Relaxed structures from a DFT study of N at the (10-11)[1-210] symmetric tilt grain boundary in hcp Ru

They can include metastable forms and reference structures, such as a clean host or a free molecule. Learned potentials proposed many of the starting structures, and made any amorphous part.

A periodic cell (1 N and 139 Ru atoms), relaxed in r2SCAN with the first 20 atoms held:
140
Lattice="6.7603 -4.8633 0 6.7603 4.8633 0 0 0 28.8611" pbc="T T T"
Ru 6.084 -2.667 0
Ru 8.788 -2.667 0
Ru 2.028 -0.428 0
Ru 4.732 -0.428 0
Ru 7.436 -0.428 0
Ru 10.14 -0.428 0
Ru 12.844 -0.428 0
Ru 4.732 2.196 0
Ru 7.436 2.196 0
Ru 10.14 2.196 0
Ru 7.436 -4.095 1.885
Ru 3.38 0.768 1.885
Ru 6.084 0.768 1.885
Ru 8.788 0.768 1.885
Ru 11.492 0.768 1.885
Ru 7.436 -4.095 26.977
Ru 3.38 0.768 26.977
Ru 6.084 0.768 26.977
Ru 8.788 0.768 26.977
Ru 11.492 0.768 26.977
Ru 4.73 -1.518 2.282
Ru 7.434 -1.517 2.284
Ru 10.138 -1.517 2.283
Ru 6.082 3.345 2.282
Ru 8.787 3.345 2.282
Ru 6.082 -3.009 3.982
Ru 8.788 -3.01 3.982
Ru 4.731 1.854 3.984
Ru 7.435 1.855 3.985
Ru 10.14 1.855 3.984
Ru 0.675 -0.389 4.305
Ru 3.378 -0.391 4.304
Ru 6.082 -0.394 4.305
Ru 8.787 -0.393 4.305
Ru 11.491 -0.391 4.304
Ru 4.73 -1.88 6.03
Ru 7.434 -1.882 6.03
Ru 10.14 -1.88 6.031
Ru 6.083 2.984 6.026
Ru 8.786 2.984 6.026
Ru 6.08 -4.122 6.373
Ru 2.027 0.741 6.373
Ru 4.729 0.74 6.379
Ru 7.434 0.738 6.379
Ru 10.138 0.74 6.378
Ru 3.376 -0.752 8.09
Ru 6.082 -0.757 8.088
Ru 8.787 -0.758 8.088
Ru 11.493 -0.752 8.09
Ru 7.434 4.112 8.08
Ru 4.734 -2.995 8.432
Ru 7.433 -2.992 8.433
Ru 3.372 1.869 8.432
Ru 6.084 1.865 8.422
Ru 8.783 1.865 8.422
Ru 4.734 0.388 10.135
Ru 7.433 0.376 10.14
Ru 10.133 0.387 10.135
Ru 2.012 0.38 10.166
Ru 12.855 0.38 10.165
Ru 3.364 -1.857 10.488
Ru 6.103 -1.891 10.498
Ru 8.762 -1.891 10.498
Ru 4.742 3.006 10.488
Ru 7.433 3.002 10.465
Ru 4.721 -3.375 12.161
Ru 3.386 1.488 12.161
Ru 6.081 1.512 12.157
Ru 8.786 1.512 12.157
Ru 7.434 -3.424 12.366
Ru 4.733 -0.775 12.533
Ru 10.131 -0.774 12.534
Ru 7.432 -0.733 12.545
Ru 2.044 -0.797 12.555
Ru 6.061 4.067 12.553
N 7.432 -3.429 14.431
Ru 3.363 -2.192 14.431
Ru 6.009 -2.141 14.431
Ru 8.856 -2.141 14.431
Ru 3.398 0.41 14.431
Ru 6.059 0.435 14.431
Ru 8.806 0.435 14.431
Ru 11.467 0.41 14.431
Ru 4.742 2.671 14.431
Ru 7.433 2.698 14.43
Ru 2.044 -0.796 16.307
Ru 4.733 -0.775 16.328
Ru 10.131 -0.774 16.328
Ru 7.432 -0.733 16.317
Ru 6.061 4.067 16.307
Ru 7.434 -3.424 16.495
Ru 4.721 -3.374 16.7
Ru 3.386 1.49 16.7
Ru 6.082 1.513 16.704
Ru 8.785 1.513 16.704
Ru 3.364 -1.857 18.373
Ru 6.103 -1.891 18.364
Ru 8.763 -1.891 18.364
Ru 4.742 3.007 18.373
Ru 7.433 3.003 18.397
Ru 2.012 0.38 18.696
Ru 4.734 0.388 18.726
Ru 7.433 0.376 18.721
Ru 10.132 0.387 18.726
Ru 12.854 0.38 18.696
Ru 4.734 -2.995 20.429
Ru 7.433 -2.992 20.429
Ru 3.373 1.869 20.429
Ru 6.084 1.864 20.439
Ru 8.782 1.864 20.439
Ru 3.376 -0.752 20.771
Ru 6.082 -0.758 20.774
Ru 8.787 -0.758 20.774
Ru 11.492 -0.752 20.771
Ru 7.434 4.111 20.782
Ru 6.08 -4.122 22.488
Ru 2.028 0.742 22.488
Ru 4.73 0.741 22.482
Ru 7.434 0.739 22.483
Ru 10.138 0.741 22.483
Ru 4.73 -1.879 22.831
Ru 7.435 -1.881 22.832
Ru 10.141 -1.879 22.831
Ru 6.084 2.985 22.837
Ru 8.786 2.985 22.836
Ru 0.675 -0.388 24.557
Ru 3.379 -0.391 24.558
Ru 6.083 -0.393 24.557
Ru 8.787 -0.393 24.557
Ru 11.491 -0.391 24.558
Ru 6.082 -3.009 24.879
Ru 8.788 -3.01 24.879
Ru 4.732 1.855 24.878
Ru 7.435 1.856 24.876
Ru 10.139 1.855 24.878
Ru 4.73 -1.519 26.58
Ru 7.435 -1.518 26.577
Ru 10.139 -1.519 26.579
Ru 6.082 3.344 26.58
Ru 8.787 3.344 26.58

A slab (1 N and 140 Ru atoms), relaxed in r2SCAN with the first 20 atoms held:
141
Lattice="6.7603 -4.8633 0 6.7603 4.8633 0 0 0 39.89" pbc="T T F"
Ru 7.432 -4.081 17.035
Ru 3.376 0.782 17.035
Ru 6.08 0.782 17.035
Ru 8.784 0.782 17.035
Ru 11.488 0.782 17.035
Ru 6.08 -2.662 18.92
Ru 8.784 -2.662 18.92
Ru 2.024 -0.418 18.92
Ru 4.728 -0.418 18.92
Ru 7.432 -0.418 18.92
Ru 10.136 -0.418 18.92
Ru 12.84 -0.418 18.92
Ru 4.728 2.201 18.92
Ru 7.432 2.201 18.92
Ru 10.136 2.201 18.92
Ru 7.432 -4.086 20.806
Ru 3.376 0.777 20.806
Ru 6.08 0.777 20.806
Ru 8.784 0.777 20.806
Ru 11.488 0.777 20.806
N 6.079 -2.061 5.8
Ru 4.706 -0.751 6.465
Ru 7.446 -0.751 6.465
Ru 2.031 -0.699 6.501
Ru 10.12 -0.7 6.501
Ru 6.075 4.091 6.491
Ru 4.739 -3.388 6.729
Ru 7.41 -3.39 6.728
Ru 3.375 1.504 6.78
Ru 6.075 1.516 6.798
Ru 8.776 1.504 6.78
Ru 3.368 -1.826 8.438
Ru 8.782 -1.825 8.439
Ru 4.711 3.024 8.44
Ru 7.439 3.025 8.44
Ru 6.075 -1.824 8.492
Ru 2.018 0.411 8.765
Ru 4.717 0.408 8.767
Ru 7.433 0.409 8.767
Ru 10.132 0.41 8.765
Ru 12.835 0.38 8.763
Ru 4.726 -2.987 10.504
Ru 7.426 -2.986 10.504
Ru 3.374 1.881 10.517
Ru 6.076 1.883 10.515
Ru 8.777 1.882 10.517
Ru 7.427 4.125 10.85
Ru 3.369 -0.737 10.855
Ru 6.076 -0.737 10.858
Ru 8.784 -0.736 10.855
Ru 11.486 -0.738 10.85
Ru 6.076 -4.103 12.554
Ru 2.022 0.755 12.554
Ru 4.725 0.756 12.551
Ru 7.428 0.756 12.552
Ru 10.131 0.755 12.555
Ru 4.724 -1.864 12.899
Ru 7.429 -1.864 12.899
Ru 10.132 -1.863 12.904
Ru 6.077 3.003 12.906
Ru 8.782 3.001 12.904
Ru 0.67 -0.378 14.626
Ru 3.374 -0.378 14.625
Ru 6.078 -0.381 14.625
Ru 8.781 -0.378 14.625
Ru 11.485 -0.378 14.626
Ru 6.078 -2.997 14.943
Ru 8.783 -2.995 14.942
Ru 4.727 1.868 14.942
Ru 7.429 1.868 14.942
Ru 10.134 1.868 14.942
Ru 4.726 -1.507 16.641
Ru 7.43 -1.507 16.641
Ru 10.135 -1.507 16.641
Ru 6.078 3.356 16.642
Ru 8.782 3.357 16.641
Ru 4.727 -1.509 21.198
Ru 7.431 -1.509 21.198
Ru 10.136 -1.509 21.198
Ru 6.079 3.355 21.198
Ru 8.783 3.355 21.198
Ru 6.08 -2.999 22.897
Ru 8.784 -2.999 22.897
Ru 4.728 1.865 22.897
Ru 7.432 1.865 22.897
Ru 10.136 1.865 22.897
Ru 0.671 -0.382 23.218
Ru 3.376 -0.382 23.218
Ru 6.08 -0.382 23.218
Ru 8.784 -0.382 23.218
Ru 11.488 -0.382 23.218
Ru 4.728 -1.868 24.939
Ru 7.432 -1.868 24.939
Ru 10.136 -1.868 24.939
Ru 6.08 2.995 24.939
Ru 8.784 2.995 24.939
Ru 6.079 -4.112 25.283
Ru 2.023 0.752 25.283
Ru 4.727 0.752 25.283
Ru 7.431 0.752 25.283
Ru 10.135 0.752 25.283
Ru 3.375 -0.74 26.992
Ru 6.08 -0.74 26.992
Ru 8.784 -0.74 26.992
Ru 11.488 -0.74 26.992
Ru 7.432 4.123 26.992
Ru 4.727 -2.986 27.336
Ru 7.432 -2.986 27.336
Ru 3.375 1.878 27.336
Ru 6.079 1.878 27.336
Ru 8.784 1.878 27.336
Ru 2.024 0.384 29.039
Ru 4.728 0.384 29.039
Ru 7.432 0.384 29.039
Ru 10.136 0.384 29.039
Ru 12.84 0.384 29.039
Ru 3.375 -1.86 29.38
Ru 6.079 -1.86 29.38
Ru 8.783 -1.86 29.38
Ru 4.727 3.003 29.38
Ru 7.431 3.003 29.38
Ru 4.726 -3.341 31.129
Ru 7.43 -3.341 31.129
Ru 3.374 1.522 31.129
Ru 6.078 1.522 31.129
Ru 8.782 1.522 31.129
Ru 2.023 -0.715 31.453
Ru 4.727 -0.715 31.453
Ru 7.431 -0.715 31.453
Ru 10.135 -0.715 31.453
Ru 6.079 4.148 31.453
Ru 3.375 -2.251 33.11
Ru 6.079 -2.251 33.11
Ru 8.783 -2.251 33.11
Ru 4.727 2.613 33.11
Ru 7.431 2.612 33.11
Ru 0.671 0.406 33.391
Ru 3.376 0.406 33.391
Ru 6.08 0.406 33.391
Ru 8.784 0.406 33.391
Ru 11.488 0.406 33.391

A slab (1 N and 140 Ru atoms), relaxed in r2SCAN with the first 20 atoms held:
141
Lattice="6.7603 -4.8633 0 6.7603 4.8633 0 0 0 39.89" pbc="T T F"
Ru 7.432 -4.081 17.035
Ru 3.376 0.782 17.035
Ru 6.08 0.782 17.035
Ru 8.784 0.782 17.035
Ru 11.488 0.782 17.035
Ru 6.08 -2.662 18.92
Ru 8.784 -2.662 18.92
Ru 2.024 -0.418 18.92
Ru 4.728 -0.418 18.92
Ru 7.432 -0.418 18.92
Ru 10.136 -0.418 18.92
Ru 12.84 -0.418 18.92
Ru 4.728 2.201 18.92
Ru 7.432 2.201 18.92
Ru 10.136 2.201 18.92
Ru 7.432 -4.086 20.806
Ru 3.376 0.777 20.806
Ru 6.08 0.777 20.806
Ru 8.784 0.777 20.806
Ru 11.488 0.777 20.806
Ru 2.026 -0.717 6.502
Ru 4.73 -0.717 6.502
Ru 7.435 -0.717 6.502
Ru 10.139 -0.717 6.502
Ru 6.082 4.147 6.502
Ru 4.729 -3.374 6.782
Ru 7.433 -3.374 6.782
Ru 3.377 1.49 6.782
Ru 6.081 1.489 6.782
Ru 8.785 1.489 6.782
Ru 3.377 -1.839 8.439
Ru 6.081 -1.839 8.439
Ru 8.785 -1.839 8.439
Ru 4.729 3.024 8.439
Ru 7.433 3.024 8.439
Ru 2.024 0.398 8.764
Ru 4.728 0.398 8.764
Ru 7.432 0.398 8.764
Ru 10.136 0.398 8.764
Ru 12.84 0.398 8.764
Ru 4.729 -2.984 10.515
Ru 7.433 -2.984 10.514
Ru 3.377 1.879 10.515
Ru 6.081 1.88 10.515
Ru 8.785 1.88 10.515
Ru 3.378 -0.74 10.854
Ru 6.082 -0.74 10.854
Ru 8.786 -0.74 10.854
Ru 11.49 -0.74 10.854
Ru 7.434 4.123 10.854
Ru 6.081 -4.108 12.552
Ru 2.025 0.755 12.552
Ru 4.729 0.755 12.552
Ru 7.433 0.756 12.552
Ru 10.137 0.756 12.552
Ru 4.729 -1.864 12.903
Ru 7.433 -1.864 12.903
Ru 10.137 -1.864 12.903
Ru 6.081 2.999 12.903
Ru 8.785 2.999 12.903
Ru 0.672 -0.38 14.626
Ru 3.377 -0.38 14.626
Ru 6.081 -0.38 14.626
Ru 8.785 -0.38 14.626
Ru 11.489 -0.38 14.626
Ru 6.081 -2.996 14.941
Ru 8.785 -2.996 14.941
Ru 4.729 1.867 14.941
Ru 7.433 1.867 14.941
Ru 10.137 1.867 14.941
Ru 4.728 -1.507 16.641
Ru 7.432 -1.507 16.642
Ru 10.136 -1.507 16.642
Ru 6.08 3.356 16.641
Ru 8.784 3.356 16.642
Ru 4.73 -1.509 21.198
Ru 7.434 -1.509 21.199
Ru 10.138 -1.509 21.199
Ru 6.082 3.354 21.198
Ru 8.786 3.353 21.197
Ru 6.084 -3 22.898
Ru 8.788 -3.001 22.896
Ru 4.733 1.863 22.898
Ru 7.436 1.862 22.898
Ru 10.14 1.862 22.898
Ru 0.676 -0.383 23.219
Ru 3.38 -0.383 23.219
Ru 6.084 -0.384 23.218
Ru 8.788 -0.385 23.218
Ru 11.492 -0.384 23.218
Ru 4.733 -1.872 24.939
Ru 7.438 -1.873 24.939
Ru 10.141 -1.873 24.939
Ru 6.087 2.992 24.938
Ru 8.79 2.991 24.937
Ru 6.086 -4.114 25.285
Ru 2.03 0.745 25.28
Ru 4.735 0.749 25.285
Ru 7.439 0.748 25.286
Ru 10.142 0.747 25.285
Ru 3.383 -0.746 26.993
Ru 6.088 -0.746 26.993
Ru 8.792 -0.745 26.996
Ru 11.496 -0.746 26.993
Ru 7.441 4.118 26.993
Ru 4.737 -2.991 27.333
Ru 7.443 -2.989 27.339
Ru 3.382 1.874 27.339
Ru 6.088 1.873 27.333
Ru 8.792 1.873 27.332
Ru 4.735 0.383 29.035
Ru 7.443 0.38 29.035
Ru 10.144 0.38 29.035
Ru 12.851 0.383 29.034
Ru 2.034 0.38 29.052
Ru 3.382 -1.861 29.387
Ru 6.094 -1.868 29.382
Ru 8.793 -1.877 29.39
Ru 4.733 2.995 29.382
Ru 7.445 3.002 29.386
Ru 7.434 -3.357 31.144
Ru 4.735 -3.344 31.124
Ru 3.394 1.507 31.144
Ru 6.093 1.519 31.123
Ru 8.794 1.508 31.126
Ru 2.035 -0.724 31.437
Ru 4.755 -0.73 31.42
Ru 6.073 4.133 31.418
Ru 7.44 -0.728 31.454
Ru 10.149 -0.727 31.453
Ru 3.384 -2.245 33.097
Ru 6.03 -2.225 33.108
Ru 4.799 2.637 33.107
Ru 7.445 2.619 33.097
Ru 8.795 -2.232 33.184
Ru 6.093 0.4 33.382
Ru 8.796 0.389 33.377
Ru 11.499 0.4 33.382
Ru 0.631 0.386 33.5
Ru 3.44 0.39 33.499
N 2.032 1.192 34.51

A slab (1 N and 140 Ru atoms), relaxed in r2SCAN with the first 20 atoms held:
141
Lattice="6.7603 -4.8633 0 6.7603 4.8633 0 0 0 39.89" pbc="T T F"
Ru 7.432 -4.081 17.035
Ru 3.376 0.782 17.035
Ru 6.08 0.782 17.035
Ru 8.784 0.782 17.035
Ru 11.488 0.782 17.035
Ru 6.08 -2.662 18.92
Ru 8.784 -2.662 18.92
Ru 2.024 -0.418 18.92
Ru 4.728 -0.418 18.92
Ru 7.432 -0.418 18.92
Ru 10.136 -0.418 18.92
Ru 12.84 -0.418 18.92
Ru 4.728 2.201 18.92
Ru 7.432 2.201 18.92
Ru 10.136 2.201 18.92
Ru 7.432 -4.086 20.806
Ru 3.376 0.777 20.806
Ru 6.08 0.777 20.806
Ru 8.784 0.777 20.806
Ru 11.488 0.777 20.806
Ru 2.024 -0.716 6.501
Ru 4.728 -0.716 6.501
Ru 7.432 -0.716 6.501
Ru 10.136 -0.716 6.501
Ru 6.08 4.147 6.501
Ru 4.727 -3.373 6.781
Ru 7.431 -3.373 6.781
Ru 3.375 1.49 6.781
Ru 6.079 1.49 6.781
Ru 8.783 1.49 6.781
Ru 3.375 -1.839 8.438
Ru 6.079 -1.839 8.438
Ru 8.783 -1.839 8.438
Ru 4.727 3.025 8.438
Ru 7.431 3.025 8.438
Ru 2.022 0.399 8.763
Ru 4.726 0.398 8.763
Ru 7.43 0.399 8.763
Ru 10.134 0.399 8.763
Ru 12.838 0.399 8.763
Ru 4.727 -2.983 10.514
Ru 7.431 -2.983 10.514
Ru 3.375 1.88 10.514
Ru 6.079 1.88 10.514
Ru 8.783 1.88 10.514
Ru 3.376 -0.739 10.853
Ru 6.08 -0.739 10.853
Ru 8.784 -0.739 10.853
Ru 11.488 -0.739 10.853
Ru 7.432 4.124 10.853
Ru 6.08 -4.107 12.552
Ru 2.023 0.756 12.552
Ru 4.728 0.756 12.552
Ru 7.432 0.756 12.552
Ru 10.136 0.756 12.552
Ru 4.727 -1.864 12.903
Ru 7.432 -1.864 12.903
Ru 10.136 -1.864 12.903
Ru 6.079 2.999 12.903
Ru 8.784 2.999 12.903
Ru 0.671 -0.38 14.625
Ru 3.375 -0.38 14.625
Ru 6.08 -0.38 14.625
Ru 8.784 -0.38 14.625
Ru 11.488 -0.38 14.625
Ru 6.08 -2.996 14.941
Ru 8.784 -2.996 14.941
Ru 4.728 1.867 14.941
Ru 7.432 1.867 14.941
Ru 10.136 1.867 14.941
Ru 4.727 -1.507 16.642
Ru 7.431 -1.507 16.642
Ru 10.136 -1.507 16.642
Ru 6.079 3.356 16.642
Ru 8.784 3.356 16.642
Ru 4.727 -1.509 21.199
Ru 7.431 -1.508 21.199
Ru 10.136 -1.509 21.198
Ru 6.079 3.355 21.198
Ru 8.784 3.355 21.198
Ru 6.08 -2.999 22.898
Ru 8.784 -2.999 22.898
Ru 4.728 1.865 22.898
Ru 7.432 1.865 22.897
Ru 10.136 1.864 22.898
Ru 0.671 -0.382 23.218
Ru 3.375 -0.382 23.218
Ru 6.079 -0.382 23.219
Ru 8.784 -0.382 23.219
Ru 11.488 -0.382 23.218
Ru 4.727 -1.869 24.94
Ru 7.431 -1.868 24.936
Ru 10.136 -1.869 24.94
Ru 6.08 2.995 24.94
Ru 8.783 2.995 24.94
Ru 6.08 -4.112 25.285
Ru 2.022 0.752 25.285
Ru 4.727 0.752 25.285
Ru 7.431 0.751 25.284
Ru 10.135 0.752 25.285
Ru 3.376 -0.741 26.99
Ru 6.079 -0.742 26.998
Ru 8.784 -0.742 26.998
Ru 11.487 -0.741 26.99
Ru 7.431 4.124 26.991
Ru 4.729 -2.986 27.338
Ru 7.431 -2.988 27.335
Ru 3.373 1.877 27.338
Ru 6.081 1.877 27.338
Ru 8.781 1.877 27.338
Ru 2.02 0.384 29.049
Ru 4.727 0.384 29.033
Ru 7.431 0.386 29.034
Ru 10.136 0.384 29.032
Ru 12.842 0.384 29.049
Ru 3.377 -1.861 29.375
Ru 6.085 -1.866 29.387
Ru 8.776 -1.865 29.387
Ru 4.724 3.002 29.375
Ru 7.431 3.002 29.383
Ru 4.732 -3.332 31.132
Ru 7.43 -3.342 31.121
Ru 3.368 1.531 31.133
Ru 6.078 1.516 31.124
Ru 8.782 1.516 31.124
Ru 4.723 -0.709 31.448
Ru 10.14 -0.709 31.447
Ru 2.027 -0.704 31.455
Ru 7.43 -0.706 31.456
Ru 6.073 4.16 31.455
Ru 3.374 -2.241 33.108
Ru 4.727 2.622 33.109
Ru 7.431 2.598 33.111
Ru 6.021 -2.252 33.204
Ru 8.839 -2.251 33.201
Ru 0.67 0.309 33.447
Ru 3.448 0.367 33.395
Ru 6.08 0.433 33.381
Ru 8.781 0.433 33.381
Ru 11.413 0.367 33.394
N 7.432 -2.856 34.343
